Relaxed structures: amorphous Er0.5Si0.5O1.5N0.17 on 4H-SiC

The learned potential PET-MAD made the insulator by melting and quenching. DFT then relaxed each cell, the stacks only partly.

A periodic stack with two interfaces, and hydrogen caps where the channel is cut (C120Er19H24N7O68Si139), relaxed in r2SCAN:
377
Lattice="9.2284 5.328 0 -9.2284 5.328 0 0 0 44.7688" pbc="T T T"
Si 0.044 0.042 0.006
Si -3.089 5.333 0.017
Si 0.017 5.374 0.04
Si 4.545 8.027 0.048
Si -1.526 2.685 0.081
Si -6.144 5.349 0.185
C 7.701 4.445 0.527
C -3.057 7.122 0.536
C 0.009 1.802 0.635
C 3.109 1.816 0.625
C 1.535 4.444 0.596
C 4.615 4.445 0.589
C -1.536 4.471 0.634
C 3.057 7.115 0.643
C 6.131 7.114 0.567
C -7.687 4.465 0.67
C -4.598 4.458 0.711
C 0.004 7.128 0.671
Si 0.007 1.78 2.515
Si 3.085 1.793 2.51
Si 1.538 4.438 2.495
Si 4.614 4.437 2.487
Si -1.538 4.45 2.524
Si -3.072 7.108 2.482
Si 0 7.11 2.522
Si 3.069 7.104 2.512
Si 6.142 7.098 2.498
Si -1.536 9.763 2.477
Si 1.534 9.767 2.532
Si -4.607 4.441 2.559
C -1.538 0.888 3.142
C 1.538 0.888 3.142
C -6.152 3.552 3.142
C -3.076 3.552 3.142
C 0 3.552 3.142
C 3.076 3.552 3.142
C 6.152 3.552 3.142
C -4.614 6.216 3.142
C -1.538 6.216 3.142
C 1.538 6.216 3.142
C 4.614 6.216 3.142
C 0 8.88 3.142
Si -1.538 0.888 5.036
Si 1.538 0.888 5.036
Si -6.152 3.552 5.036
Si -3.076 3.552 5.036
Si 0 3.552 5.036
Si 3.076 3.552 5.036
Si 6.152 3.552 5.036
Si -4.614 6.216 5.036
Si -1.538 6.216 5.036
Si 1.538 6.216 5.036
Si 4.614 6.216 5.036
Si 0 8.88 5.036
C -3.076 1.776 5.666
C 0 1.776 5.666
C 3.076 1.776 5.666
C -7.69 4.44 5.666
C -4.614 4.44 5.666
C -1.538 4.44 5.666
C 1.538 4.44 5.666
C 4.614 4.44 5.666
C 7.69 4.44 5.666
C -3.076 7.104 5.666
C 0 7.104 5.666
C 3.076 7.104 5.666
Si -3.076 1.776 7.554
Si 0 1.776 7.554
Si 3.076 1.776 7.554
Si -7.69 4.44 7.554
Si -4.614 4.44 7.554
Si -1.538 4.44 7.554
Si 1.538 4.44 7.554
Si 4.614 4.44 7.554
Si 7.69 4.44 7.554
Si -3.076 7.104 7.554
Si 0 7.104 7.554
Si 3.076 7.104 7.554
C 0 0 8.178
C -4.614 2.664 8.178
C -1.538 2.664 8.178
C 1.538 2.664 8.178
C 4.614 2.664 8.178
C -6.152 5.328 8.178
C -3.076 5.328 8.178
C 0 5.328 8.178
C 3.076 5.328 8.178
C 6.152 5.328 8.178
C -1.538 7.992 8.178
C 1.538 7.992 8.178
Si 0 0 10.071
Si -4.614 2.664 10.071
Si -1.538 2.664 10.071
Si 1.538 2.664 10.071
Si 4.614 2.664 10.071
Si -6.152 5.328 10.071
Si -3.076 5.328 10.071
Si 0 5.328 10.071
Si 3.076 5.328 10.071
Si 6.152 5.328 10.071
Si -1.538 7.992 10.071
Si 1.538 7.992 10.071
C -3.076 1.776 10.702
C 0 1.776 10.702
C 3.076 1.776 10.702
C -7.69 4.44 10.702
C -4.614 4.44 10.702
C -1.538 4.44 10.702
C 1.538 4.44 10.702
C 4.614 4.44 10.702
C 7.69 4.44 10.702
C -3.076 7.104 10.702
C 0 7.104 10.702
C 3.076 7.104 10.702
H -3.076 1.776 11.772
H 0 1.776 11.772
H 3.076 1.776 11.772
H -7.69 4.44 11.772
H -4.614 4.44 11.772
H -1.538 4.44 11.772
H 1.538 4.44 11.772
H 4.614 4.44 11.772
H 7.69 4.44 11.772
H -3.076 7.104 11.772
H 0 7.104 11.772
H 3.076 7.104 11.772
H -3.076 1.776 15.632
H 0 1.776 15.632
H 3.076 1.776 15.632
H -7.69 4.44 15.632
H -4.614 4.44 15.632
H -1.538 4.44 15.632
H 1.538 4.44 15.632
H 4.614 4.44 15.632
H 7.69 4.44 15.632
H -3.076 7.104 15.632
H 0 7.104 15.632
H 3.076 7.104 15.632
C -3.076 1.776 16.702
C 0 1.776 16.702
C 3.076 1.776 16.702
C -7.69 4.44 16.702
C -4.614 4.44 16.702
C -1.538 4.44 16.702
C 1.538 4.44 16.702
C 4.614 4.44 16.702
C 7.69 4.44 16.702
C -3.076 7.104 16.702
C 0 7.104 16.702
C 3.076 7.104 16.702
Si 0 0 17.333
Si -4.614 2.664 17.333
Si -1.538 2.664 17.333
Si 1.538 2.664 17.333
Si 4.614 2.664 17.333
Si -6.152 5.328 17.333
Si -3.076 5.328 17.333
Si 0 5.328 17.333
Si 3.076 5.328 17.333
Si 6.152 5.328 17.333
Si -1.538 7.992 17.333
Si 1.538 7.992 17.333
C 0 0 19.227
C -4.614 2.664 19.227
C -1.538 2.664 19.227
C 1.538 2.664 19.227
C 4.614 2.664 19.227
C -6.152 5.328 19.227
C -3.076 5.328 19.227
C 0 5.328 19.227
C 3.076 5.328 19.227
C 6.152 5.328 19.227
C -1.538 7.992 19.227
C 1.538 7.992 19.227
Si -3.076 1.776 19.85
Si 0 1.776 19.85
Si 3.076 1.776 19.85
Si -7.69 4.44 19.85
Si -4.614 4.44 19.85
Si -1.538 4.44 19.85
Si 1.538 4.44 19.85
Si 4.614 4.44 19.85
Si 7.69 4.44 19.85
Si -3.076 7.104 19.85
Si 0 7.104 19.85
Si 3.076 7.104 19.85
C -3.076 1.776 21.738
C 0 1.776 21.738
C 3.076 1.776 21.738
C -7.69 4.44 21.738
C -4.614 4.44 21.738
C -1.538 4.44 21.738
C 1.538 4.44 21.738
C 4.614 4.44 21.738
C 7.69 4.44 21.738
C -3.076 7.104 21.738
C 0 7.104 21.738
C 3.076 7.104 21.738
Si -1.538 0.888 22.369
Si 1.538 0.888 22.369
Si -6.152 3.552 22.369
Si -3.076 3.552 22.369
Si 0 3.552 22.369
Si 3.076 3.552 22.369
Si 6.152 3.552 22.369
Si -4.614 6.216 22.369
Si -1.538 6.216 22.369
Si 1.538 6.216 22.369
Si 4.614 6.216 22.369
Si 0 8.88 22.369
C -1.538 0.888 24.262
C 1.538 0.888 24.262
C -6.152 3.552 24.262
C -3.076 3.552 24.262
C 0 3.552 24.262
C 3.076 3.552 24.262
C 6.152 3.552 24.262
C -4.614 6.216 24.262
C -1.538 6.216 24.262
C 1.538 6.216 24.262
C 4.614 6.216 24.262
C 0 8.88 24.262
Si -1.539 4.434 24.837
Si 0.002 1.761 24.898
Si 3.072 1.773 24.926
Si -7.681 4.439 24.907
Si -4.625 4.434 24.886
Si 1.543 4.433 24.905
Si 4.61 4.443 24.906
Si -3.076 7.109 24.886
Si 0.002 7.094 24.859
Si 3.081 7.1 24.92
Si 6.145 7.102 24.886
Si -1.537 9.765 24.885
C -1.546 4.409 26.691
C 0.003 7.055 26.714
C -0.004 1.726 26.81
C -4.631 4.426 26.774
C 1.53 4.407 26.834
C 4.607 4.441 26.799
C -6.158 7.095 26.849
C -3.073 7.102 26.795
C 3.082 7.088 26.85
C 6.135 7.093 26.761
C -1.533 9.743 26.76
C 1.564 9.751 26.803
Si -1.555 2.616 27.316
Si -3.091 5.307 27.256
Si -0.029 5.296 27.302
Si 4.618 2.677 27.423
Si 6.175 5.318 27.412
Si -1.497 7.968 27.371
Si 1.512 7.955 27.393
Si 0.002 10.591 27.404
Si 1.508 2.62 27.502
Si -4.6 2.673 27.474
Si -6.123 5.314 27.502
Si 3.064 5.305 27.472
O -2.963 5.133 28.907
O -1.581 2.802 28.968
O 4.688 2.778 29.04
O -0.262 5.092 29.011
O 6.209 5.417 29.011
O 1.264 7.931 28.996
O -1.231 7.985 28.97
O 1.374 2.586 29.136
O -4.54 2.736 29.125
O 3.002 5.293 29.147
O 0.081 10.382 29.073
O -6.006 5.334 29.157
Si -1.665 4.312 29.503
Si 0.077 8.822 29.836
Er 4.74 6.16 30.257
Er 1.39 4.499 30.5
Si 4.664 2.697 30.648
Er -7.575 6.07 30.584
Er -4.433 4.553 30.77
O -1.93 4.496 31.044
O 1.266 9.258 30.987
O -3.757 6.693 31.101
O -1.029 8.764 31.107
O 3.118 2.596 31.181
O 5.169 4.083 31.388
Er -1.547 6.682 31.587
N 0.644 6.172 31.83
O 3.769 7.624 31.829
O -0.23 0.932 32
O 6.065 6.664 32.001
O -6.037 5.122 32.141
Er 7.207 4.827 32.284
O 1.002 3.367 32.373
Er 1.716 7.865 32.522
Si 5.063 7.593 32.868
Si 0.307 2.011 33.084
O -3.742 3.789 33.1
Er 3.186 3.209 33.367
O -1.878 8.414 33.538
O 1.766 1.323 33.561
O -1.771 5.82 33.596
Si -6.167 5.636 33.665
Er 0.299 4.907 33.99
O 2.568 5.39 33.99
O -4.982 6.632 34.146
N -0.594 2.671 34.268
O 4.693 6.903 34.277
Si -1.578 7.188 34.507
O 4.783 4.206 34.575
O -6.525 4.458 34.752
Si 3.929 5.584 34.895
O -0.021 7.114 35.009
Er -2.968 4.444 35.105
O 2.449 3.096 35.484
O -2.555 6.909 35.793
Si -0.8 2.838 35.948
N -0.848 4.562 36.019
O -2.398 2.465 36.2
Er -4.534 7.944 36.154
Si -6.182 4.607 36.423
O 3.906 5.835 36.465
O -4.664 4.03 36.552
Si 1.9 2.244 36.75
O -6.218 6.266 36.68
N 0.275 1.961 36.971
Er -0.565 6.43 37.102
Er 5.267 7.077 37.444
O 1.995 9.295 37.418
O -3.661 8.509 37.917
O 2.642 3.039 38.005
O 6.928 5.446 38.255
O 1.305 6.621 38.301
O -1.009 8.431 38.32
Si -2.445 9.186 38.688
O -0.278 4.85 38.867
Er -0.514 1.242 38.999
O -2.241 3.034 39.091
Er 0.976 8.614 39.179
O -2.721 5.754 39.458
Si 2.418 3.148 39.605
Si -1.702 4.554 39.602
Si 0.936 5.762 39.642
O 4.825 6.849 39.627
O 1.217 2.17 40.037
O 2.137 4.712 40.062
Si -3.1 2.125 40.286
O -2.751 8.957 40.341
O 0.31 10.32 40.339
O 3.729 2.771 40.479
N 0.399 6.894 40.74
O -1.929 1.169 40.794
Er -3.755 6.893 41.027
O -1.162 4.347 41.12
O -5.277 5.182 41.082
O -3.41 3.297 41.362
Er 4.328 4.583 41.765
Er 7.878 4.613 41.834
Er -7.469 6.189 41.81
Si -2.178 3.95 42.295
Si 0.269 7.036 42.422
Si -4.832 4.433 42.471
N -3.237 5.129 42.991
O 6.096 5.224 43.029
O -1.311 7.865 42.961
O -4.472 8.058 42.98
O 0.129 0.143 43.135
O 1.651 2.509 43.101
O 3.089 5.349 43.137
N 1.385 8.056 43.061
O -1.524 2.825 43.207
O -4.907 2.962 43.198
O -0.062 5.574 43.169
O -6.018 5.289 43.309
Si 1.561 2.668 44.703
Si 4.637 2.688 44.651
Si 6.129 5.327 44.692
Si 3.063 5.356 44.75
Si -1.482 7.97 44.695
Si 1.532 8.028 44.718
